Relaxed crystal structures

KLaCuTe4 (P4/nmm), relaxed in r2SCAN+rVV10:
{"group": "P4/nmm", "origin": 2, "cell": {"a": 4.438, "c": 21.281}, "sites": [["K", "2c", 0.25, 0.25, 0.1398], ["La", "2c", 0.25, 0.25, 0.6003], ["Cu", "2a", 0.75, 0.25, 0], ["Te", "2c", 0.25, 0.25, 0.4428], ["Te", "2c", 0.25, 0.25, 0.9307], ["Te", "4f", 0.75, 0.25, 0.278]]}

Tl4PbTe3 (I4cm), no spin, relaxed in r2SCAN+rVV10:
{"group": "I4cm", "cell": {"a": 8.871, "c": 13.156}, "sites": [["Tl", "8c", 0.1455, 0.6455, 0], ["Tl", "8c", 0.1463, 0.6463, 0.3205], ["Pb", "4a", 0, 0, 0.1549], ["Te", "4a", 0, 0, 0.4132], ["Te", "8c", 0.1644, 0.6644, 0.6605]]}
